Relaxed structures from a DFT study of In (I4/mmm); body-centred tetragonal structure, in tension along [001]

They can include metastable forms, forms that only their symmetry keeps from distorting, and reference structures, such as a clean host or a free molecule. Many lattices were held, and may come from another functional.

The crystal (In), relaxed in r2SCAN with its tensile strain held at 1% and its other strains free:
{"group": "I4/mmm", "cell": {"a": 3.213, "c": 5.094}, "sites": [["In", "2a", 0, 0, 0]]}

The crystal (In), relaxed in r2SCAN with its tensile strain held at 2.5% and its other strains free:
{"group": "I4/mmm", "cell": {"a": 3.194, "c": 5.169}, "sites": [["In", "2a", 0, 0, 0]]}

The crystal (In), relaxed in r2SCAN with its tensile strain held at 5% and its other strains free:
{"group": "I4/mmm", "cell": {"a": 3.164, "c": 5.296}, "sites": [["In", "2a", 0, 0, 0]]}

The crystal (In), relaxed in r2SCAN with its tensile strain held at 7.5% and its other strains free:
{"group": "I4/mmm", "cell": {"a": 3.139, "c": 5.422}, "sites": [["In", "2a", 0, 0, 0]]}

The crystal (In), relaxed in r2SCAN with its tensile strain held at 10% and its other strains free:
{"group": "I4/mmm", "cell": {"a": 3.116, "c": 5.548}, "sites": [["In", "2a", 0, 0, 0]]}

The crystal (In), relaxed in r2SCAN with its tensile strain held at 12.5% and its other strains free:
{"group": "I4/mmm", "cell": {"a": 3.097, "c": 5.674}, "sites": [["In", "2a", 0, 0, 0]]}

The crystal (In), relaxed in r2SCAN with its tensile strain held at 15% and its other strains free:
{"group": "I4/mmm", "cell": {"a": 3.079, "c": 5.8}, "sites": [["In", "2a", 0, 0, 0]]}

The crystal (In), relaxed in r2SCAN with its tensile strain held at 17.5% and its other strains free:
{"group": "I4/mmm", "cell": {"a": 3.064, "c": 5.926}, "sites": [["In", "2a", 0, 0, 0]]}

The crystal (In), relaxed in r2SCAN with its tensile strain held at 20% and its other strains free:
{"group": "I4/mmm", "cell": {"a": 3.051, "c": 6.052}, "sites": [["In", "2a", 0, 0, 0]]}

The crystal (In), relaxed in r2SCAN with its tensile strain held at 22.5% and its other strains free:
{"group": "I4/mmm", "cell": {"a": 3.041, "c": 6.178}, "sites": [["In", "2a", 0, 0, 0]]}

The crystal (In), relaxed in r2SCAN with its tensile strain held at 25% and its other strains free:
{"group": "I4/mmm", "cell": {"a": 3.033, "c": 6.304}, "sites": [["In", "2a", 0, 0, 0]]}

The crystal (In), relaxed in r2SCAN with its tensile strain held at 27.5% and its other strains free:
{"group": "I4/mmm", "cell": {"a": 3.027, "c": 6.43}, "sites": [["In", "2a", 0, 0, 0]]}

The crystal (In), relaxed in r2SCAN with its tensile strain held at 30% and its other strains free:
{"group": "I4/mmm", "cell": {"a": 3.021, "c": 6.556}, "sites": [["In", "2a", 0, 0, 0]]}

The crystal (In), relaxed in r2SCAN with its tensile strain held at 32.5% and its other strains free:
{"group": "I4/mmm", "cell": {"a": 3.017, "c": 6.682}, "sites": [["In", "2a", 0, 0, 0]]}

The crystal (In), relaxed in r2SCAN with its tensile strain held at 35% and its other strains free:
{"group": "I4/mmm", "cell": {"a": 3.012, "c": 6.809}, "sites": [["In", "2a", 0, 0, 0]]}

The crystal (In), relaxed in r2SCAN with its tensile strain held at 37.5% and its other strains free:
{"group": "I4/mmm", "cell": {"a": 3.008, "c": 6.935}, "sites": [["In", "2a", 0, 0, 0]]}

The crystal (In), relaxed in r2SCAN with its tensile strain held at 42.5% and its other strains free:
{"group": "I4/mmm", "cell": {"a": 3.002, "c": 7.187}, "sites": [["In", "2a", 0, 0, 0]]}

The crystal (In), relaxed in r2SCAN with its tensile strain held at 45% and its other strains free:
{"group": "I4/mmm", "cell": {"a": 2.999, "c": 7.313}, "sites": [["In", "2a", 0, 0, 0]]}

The crystal (In), relaxed in r2SCAN with its tensile strain held at 47.5% and its other strains free:
{"group": "I4/mmm", "cell": {"a": 2.997, "c": 7.439}, "sites": [["In", "2a", 0, 0, 0]]}

The crystal (In), relaxed in r2SCAN with its tensile strain held at 50% and its other strains free:
{"group": "I4/mmm", "cell": {"a": 2.995, "c": 7.565}, "sites": [["In", "2a", 0, 0, 0]]}

The crystal (In), relaxed in r2SCAN with its tensile strain held at 40% and its other strains free:
{"group": "I4/mmm", "cell": {"a": 3.005, "c": 7.061}, "sites": [["In", "2a", 0, 0, 0]]}

The crystal (In), relaxed in PBEsol with its tensile strain held at 1% and its other strains free:
{"group": "I4/mmm", "cell": {"a": 3.207, "c": 4.966}, "sites": [["In", "2a", 0, 0, 0]]}

The crystal (In), relaxed in PBEsol with its tensile strain held at 2.5% and its other strains free:
{"group": "I4/mmm", "cell": {"a": 3.186, "c": 5.039}, "sites": [["In", "2a", 0, 0, 0]]}

The crystal (In), relaxed in PBEsol with its tensile strain held at 5% and its other strains free:
{"group": "I4/mmm", "cell": {"a": 3.156, "c": 5.162}, "sites": [["In", "2a", 0, 0, 0]]}

The crystal (In), relaxed in PBEsol with its tensile strain held at 7.5% and its other strains free:
{"group": "I4/mmm", "cell": {"a": 3.129, "c": 5.285}, "sites": [["In", "2a", 0, 0, 0]]}

The crystal (In), relaxed in PBEsol with its tensile strain held at 10% and its other strains free:
{"group": "I4/mmm", "cell": {"a": 3.106, "c": 5.408}, "sites": [["In", "2a", 0, 0, 0]]}

The crystal (In), relaxed in PBEsol with its tensile strain held at 12.5% and its other strains free:
{"group": "I4/mmm", "cell": {"a": 3.086, "c": 5.531}, "sites": [["In", "2a", 0, 0, 0]]}

The crystal (In), relaxed in PBEsol with its tensile strain held at 15% and its other strains free:
{"group": "I4/mmm", "cell": {"a": 3.068, "c": 5.654}, "sites": [["In", "2a", 0, 0, 0]]}

The crystal (In), relaxed in PBEsol with its tensile strain held at 17.5% and its other strains free:
{"group": "I4/mmm", "cell": {"a": 3.052, "c": 5.777}, "sites": [["In", "2a", 0, 0, 0]]}

The crystal (In), relaxed in PBEsol with its tensile strain held at 20% and its other strains free:
{"group": "I4/mmm", "cell": {"a": 3.038, "c": 5.9}, "sites": [["In", "2a", 0, 0, 0]]}

The crystal (In), relaxed in PBEsol with its tensile strain held at 22.5% and its other strains free:
{"group": "I4/mmm", "cell": {"a": 3.026, "c": 6.023}, "sites": [["In", "2a", 0, 0, 0]]}

The crystal (In), relaxed in PBEsol with its tensile strain held at 25% and its other strains free:
{"group": "I4/mmm", "cell": {"a": 3.017, "c": 6.146}, "sites": [["In", "2a", 0, 0, 0]]}

The crystal (In), relaxed in PBEsol with its tensile strain held at 27.5% and its other strains free:
{"group": "I4/mmm", "cell": {"a": 3.008, "c": 6.268}, "sites": [["In", "2a", 0, 0, 0]]}

The crystal (In), relaxed in PBEsol with its tensile strain held at 30% and its other strains free:
{"group": "I4/mmm", "cell": {"a": 3.002, "c": 6.391}, "sites": [["In", "2a", 0, 0, 0]]}

The crystal (In), relaxed in PBEsol with its tensile strain held at 32.5% and its other strains free:
{"group": "I4/mmm", "cell": {"a": 2.996, "c": 6.514}, "sites": [["In", "2a", 0, 0, 0]]}

The crystal (In), relaxed in PBEsol with its tensile strain held at 35% and its other strains free:
{"group": "I4/mmm", "cell": {"a": 2.991, "c": 6.637}, "sites": [["In", "2a", 0, 0, 0]]}

The crystal (In), relaxed in PBEsol with its tensile strain held at 37.5% and its other strains free:
{"group": "I4/mmm", "cell": {"a": 2.987, "c": 6.76}, "sites": [["In", "2a", 0, 0, 0]]}

The crystal (In), relaxed in PBEsol with its tensile strain held at 42.5% and its other strains free:
{"group": "I4/mmm", "cell": {"a": 2.98, "c": 7.006}, "sites": [["In", "2a", 0, 0, 0]]}

The crystal (In), relaxed in PBEsol with its tensile strain held at 45% and its other strains free:
{"group": "I4/mmm", "cell": {"a": 2.976, "c": 7.129}, "sites": [["In", "2a", 0, 0, 0]]}

The crystal (In), relaxed in PBEsol with its tensile strain held at 47.5% and its other strains free:
{"group": "I4/mmm", "cell": {"a": 2.974, "c": 7.252}, "sites": [["In", "2a", 0, 0, 0]]}

The crystal (In), relaxed in PBEsol with its tensile strain held at 40% and its other strains free:
{"group": "I4/mmm", "cell": {"a": 2.983, "c": 6.883}, "sites": [["In", "2a", 0, 0, 0]]}

The crystal (In), relaxed in RPBE with its tensile strain held at 1% and its other strains free:
{"group": "I4/mmm", "cell": {"a": 3.42, "c": 4.913}, "sites": [["In", "2a", 0, 0, 0]]}

The crystal (In), relaxed in RPBE with its tensile strain held at 2.5% and its other strains free:
{"group": "I4/mmm", "cell": {"a": 3.395, "c": 4.986}, "sites": [["In", "2a", 0, 0, 0]]}

The crystal (In), relaxed in RPBE with its tensile strain held at 5% and its other strains free:
{"group": "I4/mmm", "cell": {"a": 3.356, "c": 5.108}, "sites": [["In", "2a", 0, 0, 0]]}

The crystal (In), relaxed in RPBE with its tensile strain held at 7.5% and its other strains free:
{"group": "I4/mmm", "cell": {"a": 3.323, "c": 5.23}, "sites": [["In", "2a", 0, 0, 0]]}

The crystal (In), relaxed in RPBE with its tensile strain held at 10% and its other strains free:
{"group": "I4/mmm", "cell": {"a": 3.292, "c": 5.351}, "sites": [["In", "2a", 0, 0, 0]]}

The crystal (In), relaxed in RPBE with its tensile strain held at 12.5% and its other strains free:
{"group": "I4/mmm", "cell": {"a": 3.267, "c": 5.473}, "sites": [["In", "2a", 0, 0, 0]]}

The crystal (In), relaxed in RPBE with its tensile strain held at 15% and its other strains free:
{"group": "I4/mmm", "cell": {"a": 3.244, "c": 5.594}, "sites": [["In", "2a", 0, 0, 0]]}

The crystal (In), relaxed in RPBE with its tensile strain held at 17.5% and its other strains free:
{"group": "I4/mmm", "cell": {"a": 3.224, "c": 5.716}, "sites": [["In", "2a", 0, 0, 0]]}

The crystal (In), relaxed in RPBE with its tensile strain held at 20% and its other strains free:
{"group": "I4/mmm", "cell": {"a": 3.206, "c": 5.838}, "sites": [["In", "2a", 0, 0, 0]]}

The crystal (In), relaxed in RPBE with its tensile strain held at 22.5% and its other strains free:
{"group": "I4/mmm", "cell": {"a": 3.192, "c": 5.959}, "sites": [["In", "2a", 0, 0, 0]]}

The crystal (In), relaxed in RPBE with its tensile strain held at 25% and its other strains free:
{"group": "I4/mmm", "cell": {"a": 3.179, "c": 6.081}, "sites": [["In", "2a", 0, 0, 0]]}

The crystal (In), relaxed in RPBE with its tensile strain held at 27.5% and its other strains free:
{"group": "I4/mmm", "cell": {"a": 3.168, "c": 6.202}, "sites": [["In", "2a", 0, 0, 0]]}

The crystal (In), relaxed in RPBE with its tensile strain held at 30% and its other strains free:
{"group": "I4/mmm", "cell": {"a": 3.158, "c": 6.324}, "sites": [["In", "2a", 0, 0, 0]]}

The crystal (In), relaxed in RPBE with its tensile strain held at 32.5% and its other strains free:
{"group": "I4/mmm", "cell": {"a": 3.15, "c": 6.446}, "sites": [["In", "2a", 0, 0, 0]]}

The crystal (In), relaxed in RPBE with its tensile strain held at 35% and its other strains free:
{"group": "I4/mmm", "cell": {"a": 3.143, "c": 6.567}, "sites": [["In", "2a", 0, 0, 0]]}

The crystal (In), relaxed in RPBE with its tensile strain held at 37.5% and its other strains free:
{"group": "I4/mmm", "cell": {"a": 3.137, "c": 6.689}, "sites": [["In", "2a", 0, 0, 0]]}

The crystal (In), relaxed in RPBE with its tensile strain held at 40% and its other strains free:
{"group": "I4/mmm", "cell": {"a": 3.132, "c": 6.811}, "sites": [["In", "2a", 0, 0, 0]]}

The crystal (In), relaxed in RPBE with its tensile strain held at 42.5% and its other strains free:
{"group": "I4/mmm", "cell": {"a": 3.128, "c": 6.932}, "sites": [["In", "2a", 0, 0, 0]]}

The crystal (In), relaxed in RPBE with its tensile strain held at 47.5% and its other strains free:
{"group": "I4/mmm", "cell": {"a": 3.12, "c": 7.175}, "sites": [["In", "2a", 0, 0, 0]]}

The crystal (In), relaxed in RPBE with its tensile strain held at 50% and its other strains free:
{"group": "I4/mmm", "cell": {"a": 3.118, "c": 7.297}, "sites": [["In", "2a", 0, 0, 0]]}

The crystal (In), relaxed in RPBE with its tensile strain held at 52.5% and its other strains free:
{"group": "I4/mmm", "cell": {"a": 3.115, "c": 7.419}, "sites": [["In", "2a", 0, 0, 0]]}

The crystal (In), relaxed in RPBE with its tensile strain held at 55% and its other strains free:
{"group": "I4/mmm", "cell": {"a": 3.113, "c": 7.54}, "sites": [["In", "2a", 0, 0, 0]]}

The crystal (In), relaxed in RPBE with its tensile strain held at 45% and its other strains free:
{"group": "I4/mmm", "cell": {"a": 3.124, "c": 7.054}, "sites": [["In", "2a", 0, 0, 0]]}
